Relaxed structures: Fm-3m Ag(100) on Fm-3m LaP(100)

9 cells of Ag(100) on 4 of LaP(100), with [01-1] along [011]; the film is strained by −1.2% and −1.2% in the plane and +1.6% along its normal. The learned potential PET-MAD placed the film on the substrate, for up to three pairs of terminations. DFT then relaxed up to 6 Å on each side of the interface, with the rest of the substrate held and the rest of the film rigid, and the same atoms of each slab alone.

The interface (Ag54La32P32), relaxed in r2SCAN+rVV10:
118
Lattice="8.5556 0 0 0 8.5556 0 0 0 48" pbc="T T F"
P 4.277 0.009 7.022
P 8.554 0.009 7.022
P 4.277 4.287 7.022
P 8.554 4.287 7.022
La 2.141 2.151 7.073
La 6.419 2.151 7.073
La 2.141 6.429 7.073
La 6.419 6.429 7.073
La 0.003 0.008 10.016
La 4.281 0.008 10.016
P 2.133 2.144 9.984
P 6.411 2.144 9.984
La 0.003 4.286 10.016
La 4.281 4.286 10.016
P 2.133 6.421 9.984
P 6.411 6.421 9.984
P 0 0 12.996
P 4.278 0 12.996
La 2.139 2.139 12.996
La 6.417 2.139 12.996
P 0 4.278 12.996
P 4.278 4.278 12.996
La 2.139 6.417 12.996
La 6.417 6.417 12.996
La 0 0 16.021
La 4.278 0 16.021
P 2.139 2.139 16.021
P 6.417 2.139 16.021
La 0 4.278 16.021
La 4.278 4.278 16.021
P 2.139 6.417 16.021
P 6.417 6.417 16.021
P 0 0 19.046
P 4.278 0 19.046
La 2.139 2.139 19.046
La 6.417 2.139 19.046
P 0 4.278 19.046
P 4.278 4.278 19.046
La 2.139 6.417 19.046
La 6.417 6.417 19.046
La 0 0 22.071
La 4.278 0 22.071
P 2.139 2.139 22.071
P 6.417 2.139 22.071
La 0 4.278 22.071
La 4.278 4.278 22.071
P 2.139 6.417 22.071
P 6.417 6.417 22.071
La 6.419 2.142 25.034
La 6.419 6.403 25.034
La 2.142 2.133 25.058
P 0.018 4.273 25.114
P 4.267 4.272 25.118
La 2.142 6.413 25.057
P 0.009 8.549 25.07
P 4.276 8.55 25.073
La 4.314 8.548 27.948
La 8.532 8.548 27.942
P 6.426 2.145 28.035
La 0.005 4.269 28.016
La 4.286 4.269 28.025
P 6.426 6.393 28.042
P 2.148 2.094 28.252
P 2.148 6.444 28.259
Ag 6.468 1.475 30.468
Ag 6.476 7.091 30.471
Ag 0.817 1.528 30.601
Ag 3.58 1.513 30.631
Ag 0.826 7.065 30.612
Ag 3.586 7.05 30.637
Ag 6.482 4.286 30.705
Ag 0.825 4.298 30.952
Ag 3.605 4.284 30.982
Ag 5.072 0.006 32.572
Ag 7.892 0.014 32.556
Ag 2.196 0.012 32.685
Ag 5.095 2.798 32.746
Ag 7.883 2.807 32.73
Ag 5.096 5.768 32.75
Ag 7.883 5.774 32.735
Ag 2.201 2.804 32.863
Ag 2.206 5.773 32.868
Ag 0.761 1.413 34.819
Ag 3.651 1.411 34.818
Ag 6.488 1.409 34.789
Ag 0.762 4.29 34.833
Ag 3.654 4.286 34.834
Ag 6.489 4.287 34.805
Ag 0.762 7.167 34.819
Ag 3.653 7.165 34.821
Ag 6.488 7.166 34.791
Ag 2.208 0.011 36.898
Ag 5.06 0.011 36.898
Ag 7.912 0.011 36.898
Ag 2.208 2.862 36.898
Ag 5.06 2.862 36.898
Ag 7.912 2.862 36.898
Ag 2.208 5.714 36.898
Ag 5.06 5.714 36.898
Ag 7.912 5.714 36.898
Ag 0.78 1.435 38.981
Ag 3.632 1.435 38.981
Ag 6.484 1.435 38.981
Ag 0.78 4.286 38.981
Ag 3.632 4.286 38.981
Ag 6.484 4.286 38.981
Ag 0.78 7.138 38.981
Ag 3.632 7.138 38.981
Ag 6.484 7.138 38.981
Ag 2.205 0.01 41.026
Ag 5.057 0.01 41.026
Ag 7.909 0.01 41.026
Ag 2.205 2.862 41.026
Ag 5.057 2.862 41.026
Ag 7.909 2.862 41.026
Ag 2.205 5.714 41.026
Ag 5.057 5.714 41.026
Ag 7.909 5.714 41.026

The strained slab of Fm-3m Ag(100) alone (Ag54), relaxed in r2SCAN+rVV10:
54
Lattice="8.5556 0 0 0 8.5556 0 0 0 24" pbc="T T F"
Ag 0.783 1.438 6.871
Ag 3.635 1.438 6.871
Ag 6.487 1.438 6.871
Ag 0.783 4.29 6.871
Ag 3.635 4.29 6.871
Ag 6.487 4.29 6.871
Ag 0.783 7.142 6.871
Ag 3.635 7.142 6.871
Ag 6.487 7.142 6.871
Ag 2.209 0.012 8.888
Ag 5.061 0.012 8.888
Ag 7.913 0.012 8.888
Ag 2.209 2.864 8.888
Ag 5.061 2.864 8.888
Ag 7.913 2.864 8.888
Ag 2.209 5.716 8.888
Ag 5.061 5.716 8.888
Ag 7.913 5.716 8.888
Ag 0.784 1.438 10.95
Ag 3.635 1.438 10.95
Ag 6.487 1.438 10.95
Ag 0.784 4.29 10.95
Ag 3.635 4.29 10.95
Ag 6.487 4.29 10.95
Ag 0.784 7.142 10.95
Ag 3.635 7.142 10.95
Ag 6.487 7.142 10.95
Ag 2.21 0.013 13.038
Ag 5.062 0.013 13.038
Ag 7.914 0.013 13.038
Ag 2.21 2.864 13.038
Ag 5.062 2.864 13.038
Ag 7.914 2.864 13.038
Ag 2.21 5.716 13.038
Ag 5.062 5.716 13.038
Ag 7.914 5.716 13.038
Ag 0.782 1.437 15.121
Ag 3.634 1.437 15.121
Ag 6.486 1.437 15.121
Ag 0.782 4.288 15.121
Ag 3.634 4.288 15.121
Ag 6.486 4.288 15.121
Ag 0.782 7.14 15.121
Ag 3.634 7.14 15.121
Ag 6.486 7.14 15.121
Ag 2.207 0.012 17.166
Ag 5.059 0.012 17.166
Ag 7.911 0.012 17.166
Ag 2.207 2.864 17.166
Ag 5.059 2.864 17.166
Ag 7.911 2.864 17.166
Ag 2.207 5.716 17.166
Ag 5.059 5.716 17.166
Ag 7.911 5.716 17.166
